Relaxed structures: Pm-3m HfRu(110) on R32 Ga7Te10(01-12)

11 cells of HfRu(110) on 1 of Ga7Te10(01-12), with [1-13] along [01-1-1]; the film is strained by −4.2% and −4.8% in the plane and +3.8% along its normal. The learned potential PET-MAD placed the film on the substrate, for up to three pairs of terminations. DFT then relaxed up to 6 Å on each side of the interface, with the rest of the substrate held and the rest of the film rigid, and the same atoms of each slab alone.

The interface (56 Ga, 66 Hf, 66 Ru and 80 Te atoms), relaxed in r2SCAN+rVV10:
268
Lattice="10.2237 0 0 0 14.3833 0 0 0 56" pbc="T T F"
Te 0.302 5.993 7.059
Te 7.864 12.611 7.889
Ga 4.647 3.674 7.953
Ga 9.065 10.288 8.169
Te 8.714 2.454 8.3
Te 7.324 8.446 8.281
Te 1.292 10.125 8.556
Ga 9.472 0.109 8.744
Te 4.728 0.679 8.661
Ga 1.19 7.513 8.812
Te 3.774 7.214 9.399
Te 2.015 3.575 9.53
Ga 6.684 1.876 9.877
Te 4.523 11.44 10.03
Te 1.132 13.74 10.337
Ga 6.935 12.198 10.432
Ga 2.994 1.349 10.52
Te 6.25 4.316 10.703
Ga 8.119 8.37 10.743
Ga 3.726 4.992 10.872
Te 10.017 6.6 11.005
Ga 4.259 9.128 11.158
Te 8.829 10.8 11.683
Te 7.218 0.077 11.808
Ga 9.834 0.29 12.348
Te 9.843 2.925 12.399
Te 6.194 7.913 12.515
Te 2.182 9.566 12.793
Te 3.702 1.228 13.024
Ga 1.039 7.192 13.261
Te 3.054 5.436 13.419
Ga 7.157 10.139 13.643
Ga 1.985 3.023 13.652
Te 5.43 11.927 14.264
Te 0.318 13.109 14.264
Ga 8.876 3.023 14.877
Ga 3.703 10.139 14.886
Te 7.806 5.436 15.11
Ga 9.821 7.192 15.268
Te 7.158 1.228 15.505
Te 8.678 9.566 15.736
Te 4.666 7.913 16.014
Te 1.009 2.889 16.134
Ga 1.062 0.242 16.217
Te 3.673 0 16.711
Te 2.024 10.773 16.862
Te 4.481 4.233 17.254
Ga 6.587 9.157 17.347
Te 0.924 6.572 17.509
Ga 6.927 4.984 17.592
Ga 7.956 1.222 17.94
Ga 2.798 8.413 17.854
Ga 3.827 12.176 18.203
Te 9.83 13.764 18.285
Ga 4.167 1.965 18.447
Te 6.273 11.425 18.541
Te 8.73 3.581 18.932
Te 7.081 7.192 19.084
Ga 9.692 7.434 19.578
Te 9.745 10.081 19.661
Te 6.088 0.721 19.781
Te 2.076 2.375 20.059
Te 3.596 8.42 20.289
Ga 0.933 0 20.527
Te 2.948 12.628 20.685
Ga 7.051 2.947 20.908
Ga 1.878 10.214 20.918
Te 5.324 4.735 21.53
Te 0.212 5.918 21.53
Ga 8.77 10.214 22.143
Ga 3.597 2.947 22.152
Te 7.7 12.628 22.376
Ga 9.715 0 22.534
Te 7.052 8.42 22.771
Te 8.572 2.375 23.002
Te 4.56 0.721 23.279
Te 0.903 10.081 23.399
Ga 0.956 7.434 23.483
Te 3.567 7.192 23.977
Te 1.918 3.581 24.128
Te 4.375 11.425 24.52
Ga 6.481 1.965 24.613
Te 0.818 13.764 24.775
Ga 6.821 12.176 24.858
Ga 2.692 1.222 25.12
Ga 7.85 8.413 25.206
Ga 3.721 4.984 25.468
Te 9.724 6.572 25.551
Ga 4.061 9.157 25.713
Te 6.167 4.233 25.807
Te 8.624 10.773 26.198
Te 6.975 0 26.349
Ga 9.586 0.242 26.844
Te 9.639 2.889 26.927
Te 5.982 7.913 27.047
Te 1.97 9.566 27.325
Te 3.49 1.228 27.555
Ga 0.827 7.192 27.793
Te 2.842 5.436 27.951
Ga 1.772 3.023 28.184
Ga 6.945 10.139 28.174
Te 5.218 11.927 28.796
Te 0.106 13.109 28.796
Ga 8.664 3.023 29.408
Ga 3.491 10.139 29.418
Te 7.594 5.436 29.642
Ga 9.609 7.192 29.8
Te 6.946 1.228 30.037
Te 8.466 9.566 30.267
Ga 0.885 0.25 30.712
Te 0.783 2.885 30.673
Te 4.371 8.03 30.806
Te 1.718 10.933 31.124
Te 3.482 0.181 31.227
Te 4.31 4.101 31.729
Ga 6.395 9.304 31.94
Te 0.75 6.529 32.039
Te 9.402 13.113 32.137
Ga 6.736 5.03 32.225
Ga 7.99 0.936 32.403
Ga 2.197 8.664 32.392
Ga 3.624 12.246 32.395
Ga 3.786 1.999 33.225
Te 5.945 11.531 33.275
Te 8.876 4.026 33.514
Te 7.194 7.398 33.571
Te 5.667 0.644 34.554
Te 1.479 1.86 34.582
Ga 9.655 6.526 34.611
Ga 8.497 1.527 34.728
Ga 1.432 9.053 34.703
Te 8.833 10.367 34.736
Te 2.34 12.225 34.739
Ga 9.957 12.893 34.656
Te 4.129 8.36 34.927
Te 5.399 4.614 35.063
Hf 9.139 3.948 36.671
Hf 5.51 11.698 36.727
Hf 7.317 7.792 36.76
Hf 0.8 0.009 36.865
Hf 3.572 1.296 36.854
Hf 6.393 2.538 36.903
Hf 1.76 5.195 36.934
Hf 4.545 6.491 37.05
Ru 2.257 7.842 37.047
Hf 10.116 9.088 37.045
Hf 2.71 10.431 37.02
Hf 8.24 13.084 36.952
Ru 8.712 1.299 37.14
Ru 1.249 2.673 37.141
Ru 9.681 6.526 37.083
Ru 3.122 13.038 37.147
Ru 5.92 14.271 37.139
Ru 4.08 3.879 37.225
Ru 6.858 5.186 37.207
Ru 5.026 9.144 37.231
Ru 7.804 10.45 37.178
Ru 0.343 11.735 37.167
Hf 10.104 1.96 39.338
Hf 8.283 5.862 39.341
Hf 4.544 13.7 39.342
Ru 2.213 0.634 39.356
Hf 7.314 0.636 39.373
Ru 4.991 1.923 39.379
Hf 2.669 3.229 39.388
Ru 7.804 3.243 39.384
Hf 5.49 4.529 39.407
Ru 0.364 4.56 39.359
Ru 3.146 5.862 39.391
Hf 0.836 7.154 39.378
Ru 5.955 7.168 39.416
Hf 3.622 8.472 39.407
Ru 8.727 8.468 39.397
Ru 1.294 9.78 39.392
Hf 6.412 9.788 39.385
Ru 4.085 11.098 39.398
Hf 9.184 11.107 39.383
Hf 1.751 12.421 39.366
Ru 6.857 12.398 39.375
Ru 9.648 13.726 39.37
Hf 3.613 1.276 41.731
Hf 6.404 2.585 41.741
Hf 9.19 3.898 41.725
Hf 1.755 5.205 41.743
Hf 4.549 6.51 41.746
Hf 7.337 7.817 41.737
Hf 10.12 9.129 41.741
Hf 2.685 10.445 41.742
Ru 0.36 11.748 41.747
Hf 5.472 11.75 41.735
Hf 8.259 13.059 41.736
Hf 0.821 14.366 41.728
Ru 8.727 1.285 41.752
Ru 1.287 2.591 41.75
Ru 4.076 3.895 41.758
Ru 6.875 5.202 41.762
Ru 9.66 6.51 41.751
Ru 2.218 7.823 41.757
Ru 5.011 9.131 41.766
Ru 7.796 10.44 41.758
Ru 3.146 13.057 41.755
Ru 5.936 14.358 41.752
Ru 2.22 0.629 44.103
Hf 7.332 0.629 44.103
Ru 5.009 1.937 44.103
Hf 10.12 1.937 44.103
Hf 2.685 3.244 44.103
Ru 7.797 3.244 44.103
Ru 0.362 4.552 44.103
Hf 5.473 4.552 44.103
Ru 3.15 5.859 44.103
Hf 8.262 5.859 44.103
Hf 0.826 7.167 44.103
Ru 5.938 7.167 44.103
Hf 3.615 8.474 44.103
Ru 8.726 8.474 44.103
Ru 1.291 9.782 44.103
Hf 6.403 9.782 44.103
Ru 4.079 11.09 44.103
Hf 9.191 11.09 44.103
Hf 1.756 12.397 44.103
Ru 6.868 12.397 44.103
Hf 4.544 13.705 44.103
Ru 9.656 13.705 44.103
Hf 3.617 1.282 46.51
Ru 8.727 1.281 46.453
Ru 1.292 2.588 46.453
Hf 6.405 2.589 46.51
Ru 4.08 3.896 46.453
Hf 9.194 3.897 46.51
Hf 1.758 5.204 46.51
Ru 6.869 5.204 46.453
Hf 4.546 6.512 46.51
Ru 9.657 6.511 46.453
Ru 2.221 7.819 46.453
Hf 7.335 7.819 46.51
Ru 5.01 9.126 46.453
Hf 10.123 9.127 46.51
Hf 2.688 10.435 46.51
Ru 7.798 10.434 46.453
Ru 0.363 11.741 46.453
Hf 5.476 11.742 46.51
Ru 3.151 13.049 46.453
Hf 8.264 13.05 46.51
Hf 0.829 14.357 46.51
Ru 5.939 14.357 46.453
Ru 2.223 0.628 48.651
Ru 5.011 1.936 48.651
Ru 7.8 3.243 48.651
Ru 0.364 4.551 48.651
Ru 3.152 5.858 48.651
Ru 5.941 7.166 48.651
Ru 8.729 8.474 48.651
Ru 1.294 9.781 48.651
Ru 4.082 11.089 48.651
Ru 6.87 12.396 48.651
Ru 9.659 13.704 48.651
Hf 7.335 0.629 48.939
Hf 10.123 1.937 48.939
Hf 2.688 3.244 48.939
Hf 5.476 4.552 48.939
Hf 8.264 5.859 48.939
Hf 0.829 7.167 48.939
Hf 3.617 8.474 48.939
Hf 6.406 9.782 48.939
Hf 9.194 11.09 48.939
Hf 1.759 12.397 48.939
Hf 4.547 13.705 48.939

The strained slab of Pm-3m HfRu(110) alone (66 Hf and 66 Ru atoms), relaxed in r2SCAN+rVV10:
132
Lattice="10.2237 0 0 0 14.3833 0 0 0 25.6" pbc="T T F"
Hf 3.617 1.283 6.81
Hf 6.406 2.591 6.81
Hf 9.194 3.898 6.81
Hf 1.758 5.206 6.81
Hf 4.547 6.513 6.81
Hf 7.335 7.821 6.81
Hf 10.123 9.128 6.81
Hf 2.688 10.436 6.81
Hf 5.476 11.743 6.81
Hf 8.264 13.051 6.81
Hf 0.829 14.359 6.81
Ru 8.729 1.283 7.061
Ru 1.294 2.591 7.061
Ru 4.082 3.898 7.061
Ru 6.87 5.206 7.061
Ru 9.659 6.513 7.061
Ru 2.223 7.821 7.061
Ru 5.011 9.128 7.061
Ru 7.8 10.436 7.061
Ru 0.364 11.743 7.061
Ru 3.153 13.051 7.061
Ru 5.941 14.359 7.061
Hf 7.335 0.63 9.233
Hf 10.123 1.937 9.233
Hf 2.688 3.245 9.233
Hf 5.476 4.553 9.233
Hf 8.264 5.86 9.233
Hf 0.829 7.168 9.233
Hf 3.617 8.475 9.233
Hf 6.405 9.783 9.233
Hf 9.194 11.09 9.233
Hf 1.758 12.398 9.233
Hf 4.546 13.706 9.233
Ru 2.223 0.63 9.29
Ru 5.011 1.937 9.29
Ru 7.799 3.245 9.29
Ru 0.364 4.553 9.29
Ru 3.152 5.86 9.29
Ru 5.941 7.168 9.29
Ru 8.729 8.475 9.29
Ru 1.293 9.783 9.29
Ru 4.082 11.09 9.29
Ru 6.87 12.398 9.29
Ru 9.658 13.706 9.29
Hf 3.617 1.284 11.614
Ru 8.728 1.284 11.643
Ru 1.293 2.592 11.643
Hf 6.405 2.592 11.614
Ru 4.081 3.899 11.643
Hf 9.193 3.899 11.614
Hf 1.758 5.207 11.614
Ru 6.87 5.207 11.643
Hf 4.546 6.514 11.614
Ru 9.658 6.514 11.643
Ru 2.223 7.822 11.643
Hf 7.334 7.822 11.614
Ru 5.011 9.13 11.643
Hf 10.123 9.13 11.614
Hf 2.687 10.437 11.614
Ru 7.799 10.437 11.643
Ru 0.364 11.745 11.643
Hf 5.476 11.745 11.614
Ru 3.152 13.052 11.643
Hf 8.264 13.052 11.614
Hf 0.829 14.36 11.614
Ru 5.94 14.36 11.643
Ru 2.222 0.631 13.98
Hf 7.334 0.631 13.98
Ru 5.011 1.938 13.98
Hf 10.122 1.938 13.98
Hf 2.687 3.246 13.98
Ru 7.799 3.246 13.98
Ru 0.363 4.554 13.98
Hf 5.475 4.554 13.98
Ru 3.152 5.861 13.98
Hf 8.264 5.861 13.98
Hf 0.828 7.169 13.98
Ru 5.94 7.169 13.98
Hf 3.616 8.476 13.98
Ru 8.728 8.476 13.98
Ru 1.293 9.784 13.98
Hf 6.405 9.784 13.98
Ru 4.081 11.091 13.98
Hf 9.193 11.091 13.98
Hf 1.758 12.399 13.98
Ru 6.869 12.399 13.98
Hf 4.546 13.707 13.98
Ru 9.658 13.707 13.98
Ru 8.729 1.283 16.329
Ru 1.294 2.59 16.329
Ru 4.082 3.898 16.329
Ru 6.871 5.205 16.329
Ru 9.659 6.513 16.329
Ru 2.223 7.821 16.329
Ru 5.012 9.128 16.329
Ru 7.8 10.436 16.329
Ru 0.364 11.743 16.329
Ru 3.153 13.051 16.329
Ru 5.941 14.358 16.329
Hf 3.619 1.284 16.387
Hf 6.407 2.591 16.387
Hf 9.195 3.899 16.387
Hf 1.76 5.206 16.387
Hf 4.548 6.514 16.387
Hf 7.337 7.821 16.387
Hf 10.125 9.129 16.387
Hf 2.689 10.437 16.387
Hf 5.478 11.744 16.387
Hf 8.266 13.052 16.387
Hf 0.831 14.359 16.387
Ru 2.225 0.63 18.528
Ru 5.013 1.938 18.528
Ru 7.801 3.245 18.528
Ru 0.366 4.553 18.528
Ru 3.154 5.86 18.528
Ru 5.943 7.168 18.528
Ru 8.731 8.476 18.528
Ru 1.295 9.783 18.528
Ru 4.084 11.091 18.528
Ru 6.872 12.398 18.528
Ru 9.66 13.706 18.528
Hf 7.337 0.631 18.815
Hf 10.125 1.938 18.815
Hf 2.69 3.246 18.815
Hf 5.478 4.553 18.815
Hf 8.266 5.861 18.815
Hf 0.831 7.169 18.815
Hf 3.619 8.476 18.815
Hf 6.407 9.784 18.815
Hf 9.196 11.091 18.815
Hf 1.76 12.399 18.815
Hf 4.549 13.707 18.815
